Relaxed structures from a DFT study of a kink in the step along [1-11] on the (110) surface of Mo (Im-3m); unreconstructed

They can include metastable forms, forms that only their symmetry keeps from distorting, and reference structures, such as a clean host or a free molecule. Many lattices were held, and may come from another functional.

A slab (20 Mo atoms), relaxed in PBEsol:
20
Lattice="2.7089 0 0 -0.903 9.2086 0 0 0 23.7" pbc="T T F"
Mo 2.263 4.13 6.217
Mo 0.411 6.539 6.74
Mo 1.352 9.023 7.326
Mo 0.438 2.277 7.817
Mo 1.376 4.77 8.484
Mo -0.453 7.261 9.081
Mo 1.382 0.531 9.69
Mo 2.271 2.995 10.299
Mo 0.463 5.489 10.943
Mo 1.349 7.971 11.541
Mo 0.457 1.238 12.159
Mo 1.343 3.72 12.757
Mo -0.465 6.214 13.401
Mo 0.424 8.677 14.01
Mo 2.259 1.948 14.619
Mo 0.43 4.439 15.216
Mo 1.368 6.932 15.883
Mo 0.454 0.185 16.374
Mo 1.395 2.669 16.96
Mo -0.457 5.078 17.483

A slab (68 Mo atoms), relaxed in PBEsol:
68
Lattice="9.384 0 0 1.564 9.1196 0 0 0 24" pbc="T T F"
Mo 7.517 3.459 6.254
Mo 5.012 4.162 6.387
Mo 2.361 4.901 6.553
Mo 9.096 5.544 6.711
Mo 6.473 6.27 6.845
Mo 3.887 6.962 7.01
Mo 10.662 7.727 7.197
Mo 8.067 8.403 7.338
Mo 3.903 0.006 7.516
Mo 1.306 0.688 7.687
Mo 8.063 1.448 7.81
Mo 5.455 2.111 7.94
Mo 2.852 2.857 8.108
Mo 9.667 3.533 8.278
Mo 7.049 4.284 8.529
Mo 4.45 4.99 8.697
Mo 1.837 5.719 8.856
Mo 8.607 6.425 9.04
Mo 5.991 7.165 9.227
Mo 3.393 7.87 9.409
Mo 10.171 8.577 9.584
Mo 6.015 0.167 9.752
Mo 3.401 0.895 9.932
Mo 0.795 1.598 10.098
Mo 7.568 2.312 10.291
Mo 4.962 3.02 10.465
Mo 2.35 3.742 10.633
Mo 9.142 4.455 10.824
Mo 6.529 5.187 11.036
Mo 3.911 5.889 11.205
Mo 1.301 6.615 11.387
Mo 8.078 7.325 11.562
Mo 5.469 8.055 11.735
Mo 2.867 8.76 11.906
Mo 8.081 0.359 12.094
Mo 5.479 1.064 12.265
Mo 2.87 1.795 12.438
Mo 9.647 2.505 12.613
Mo 7.037 3.231 12.795
Mo 4.419 3.933 12.964
Mo 1.806 4.665 13.176
Mo 8.598 5.378 13.367
Mo 5.986 6.1 13.535
Mo 3.38 6.808 13.709
Mo 10.153 7.522 13.902
Mo 7.547 8.224 14.068
Mo 4.933 8.952 14.248
Mo 0.777 0.543 14.416
Mo 7.555 1.25 14.591
Mo 4.957 1.955 14.773
Mo 2.341 2.695 14.96
Mo 9.111 3.4 15.144
Mo 6.498 4.13 15.303
Mo 3.899 4.835 15.471
Mo 1.281 5.586 15.722
Mo 8.096 6.263 15.892
Mo 5.493 7.008 16.06
Mo 2.885 7.672 16.19
Mo 9.642 8.432 16.313
Mo 7.045 9.113 16.484
Mo 2.881 0.716 16.662
Mo 0.286 1.393 16.803
Mo 7.061 2.158 16.99
Mo 4.475 2.85 17.155
Mo 1.852 3.576 17.289
Mo 8.587 4.218 17.447
Mo 5.936 4.958 17.613
Mo 3.431 5.661 17.746

A slab (51 Mo atoms), relaxed in PBEsol:
51
Lattice="7.662 0 0 3.831 8.4224 0 0 0 23.9" pbc="T T F"
Mo 8.966 3.574 6.253
Mo 3.806 4.407 6.458
Mo 6.372 5.269 6.655
Mo 8.917 6.065 6.849
Mo 3.806 6.938 7.06
Mo 6.361 7.815 7.269
Mo 5.089 0.275 7.517
Mo 7.662 1.134 7.705
Mo 2.54 2.026 7.883
Mo 5.101 2.881 8.121
Mo 7.662 3.76 8.37
Mo 2.586 4.656 8.653
Mo 5.124 5.525 8.877
Mo 7.677 6.392 9.121
Mo 10.223 7.281 9.34
Mo 5.12 8.146 9.555
Mo 3.843 0.588 9.787
Mo 6.405 1.463 10.042
Mo 1.295 2.329 10.277
Mo 3.854 3.192 10.523
Mo 6.397 4.065 10.771
Mo 8.951 4.937 11.011
Mo 3.841 5.816 11.244
Mo 6.392 6.688 11.489
Mo 8.941 7.558 11.722
Mo 0 0 11.95
Mo 2.552 0.864 12.178
Mo 5.101 1.734 12.411
Mo 7.652 2.606 12.656
Mo 2.542 3.486 12.889
Mo 5.096 4.358 13.129
Mo 7.639 5.231 13.377
Mo 10.198 6.093 13.623
Mo 5.088 6.96 13.858
Mo 7.65 7.835 14.113
Mo 6.373 0.277 14.345
Mo 1.27 1.141 14.56
Mo 3.816 2.03 14.779
Mo 6.369 2.898 15.023
Mo 8.907 3.767 15.247
Mo 3.831 4.663 15.53
Mo 6.392 5.541 15.779
Mo 8.953 6.397 16.017
Mo 3.831 7.289 16.195
Mo 6.404 8.147 16.383
Mo 5.132 0.608 16.631
Mo 7.687 1.485 16.84
Mo 2.576 2.358 17.051
Mo 5.121 3.153 17.245
Mo 7.687 4.015 17.442
Mo 2.527 4.848 17.647

A slab (15 Mo atoms), relaxed in PBEsol:
15
Lattice="2.7089 0 0 -0.903 9.2086 0 0 0 20.6" pbc="T T F"
Mo -0.018 1.137 6.219
Mo 0.848 3.562 6.73
Mo 1.778 6.037 7.297
Mo -0.007 8.484 7.799
Mo 1.825 1.767 8.472
Mo 0.007 4.245 9.066
Mo 0.925 6.729 9.649
Mo 0 0 10.3
Mo 0.881 2.479 10.951
Mo 1.799 4.964 11.534
Mo -0.019 7.442 12.128
Mo 1.813 0.724 12.801
Mo 0.028 3.171 13.303
Mo 0.958 5.647 13.87
Mo 1.824 8.072 14.381

A slab (52 Mo atoms), relaxed in PBEsol:
52
Lattice="9.384 0 0 1.564 9.1196 0 0 0 21.1" pbc="T T F"
Mo 3.864 0.082 6.249
Mo 1.346 0.784 6.384
Mo 8.077 1.525 6.544
Mo 5.436 2.172 6.695
Mo 2.813 2.904 6.827
Mo 9.61 3.592 6.999
Mo 7.011 4.347 7.179
Mo 4.407 5.027 7.327
Mo 1.808 5.762 7.495
Mo 8.595 6.441 7.653
Mo 5.973 7.178 7.774
Mo 3.372 7.847 7.913
Mo 10.16 8.584 8.082
Mo 6.022 0.132 8.252
Mo 3.398 0.89 8.52
Mo 0.802 1.595 8.681
Mo 7.568 2.319 8.841
Mo 4.956 3.022 9.013
Mo 2.343 3.757 9.203
Mo 9.132 4.457 9.38
Mo 6.529 5.182 9.553
Mo 3.933 5.886 9.722
Mo 1.312 6.617 9.892
Mo 8.094 7.317 10.049
Mo 5.472 8.05 10.275
Mo 2.87 8.754 10.462
Mo 8.078 0.366 10.638
Mo 5.476 1.069 10.825
Mo 2.854 1.803 11.051
Mo 9.636 2.503 11.208
Mo 7.015 3.234 11.378
Mo 4.419 3.938 11.547
Mo 1.816 4.662 11.72
Mo 8.605 5.363 11.897
Mo 5.992 6.098 12.087
Mo 3.38 6.8 12.259
Mo 10.146 7.524 12.419
Mo 7.55 8.23 12.58
Mo 4.926 8.987 12.848
Mo 0.788 0.535 13.018
Mo 7.576 1.273 13.187
Mo 4.975 1.942 13.326
Mo 2.353 2.678 13.447
Mo 9.14 3.357 13.605
Mo 6.541 4.093 13.773
Mo 3.937 4.773 13.921
Mo 1.338 5.527 14.101
Mo 8.135 6.216 14.273
Mo 5.512 6.948 14.405
Mo 2.871 7.595 14.556
Mo 9.602 8.335 14.716
Mo 7.084 9.038 14.851

A slab (39 Mo atoms), relaxed in PBEsol:
39
Lattice="7.662 0 0 3.831 8.4224 0 0 0 21" pbc="T T F"
Mo 5.123 0.384 6.235
Mo 7.613 1.209 6.444
Mo 2.506 2.09 6.637
Mo 5.059 2.877 6.825
Mo 7.597 3.75 7.027
Mo 2.497 4.626 7.234
Mo 5.065 5.511 7.473
Mo 7.644 6.366 7.68
Mo 10.197 7.251 7.857
Mo 5.098 8.109 8.089
Mo 3.827 0.566 8.346
Mo 6.413 1.46 8.636
Mo 1.296 2.326 8.862
Mo 3.849 3.19 9.1
Mo 6.394 4.071 9.311
Mo 8.949 4.939 9.517
Mo 3.841 5.808 9.747
Mo 6.399 6.686 9.996
Mo 8.95 7.557 10.251
Mo 0 0 10.5
Mo 2.543 0.865 10.749
Mo 5.094 1.736 11.004
Mo 7.652 2.615 11.253
Mo 2.544 3.484 11.483
Mo 5.099 4.351 11.689
Mo 7.644 5.232 11.9
Mo 10.197 6.096 12.138
Mo 5.08 6.962 12.364
Mo 7.666 7.856 12.654
Mo 6.395 0.314 12.911
Mo 1.296 1.171 13.143
Mo 3.849 2.057 13.32
Mo 6.428 2.911 13.527
Mo 8.996 3.797 13.766
Mo 3.896 4.673 13.973
Mo 6.434 5.546 14.175
Mo 8.987 6.332 14.363
Mo 3.88 7.213 14.556
Mo 6.37 8.038 14.765
